Relaxed surfaces of MgSc2Co2 (P4/mbm)

Miller indices refer to the conventional cell with roughly a = 7.0 Å, c = 3.4 Å. A slab's termination, or an adsorbate's site, needn't be the most stable one. Unless it was free, the lattice is the bulk crystal's, which may come from another functional.

A (201) slab with N added as an adsorbate (Co12Mg6NSc12, net moment 5.1 μB), relaxed in RPBE with the first 16 atoms held:
31
Lattice="7.2522 0 0 0 9.8291 0 0 0 21.1245" pbc="T T F"
Sc 4.288 0.814 6.303
Sc 6.59 5.728 6.303
Mg 7.199 2.154 6.734
Mg 3.679 7.068 6.734
Co 5.006 3.744 6.766
Co 5.872 8.659 6.766
Sc 2.443 4.207 7.335
Sc 1.183 9.122 7.335
Co 2.525 1.589 7.627
Co 1.101 6.503 7.627
Co 6.245 0.218 8.535
Co 4.634 5.132 8.535
Sc 4.753 2.463 8.931
Sc 6.125 7.378 8.931
Mg 0 4.478 9.312
Mg 3.626 9.393 9.312
Sc 2.44 6.467 9.75
Sc 1.159 1.606 9.78
Co 0.873 8.748 9.866
Co 2.745 3.793 9.972
Co 6.343 2.649 11.127
Co 4.456 7.529 11.182
Sc 6.104 9.787 11.284
Sc 4.718 4.761 11.355
N 4.109 9.397 11.597
Mg 3.68 1.731 11.846
Mg 7.181 6.801 11.791
Sc 1.374 3.99 12.107
Co 2.632 6.218 12.137
Sc 2.194 8.931 12.075
Co 0.798 1.529 12.252
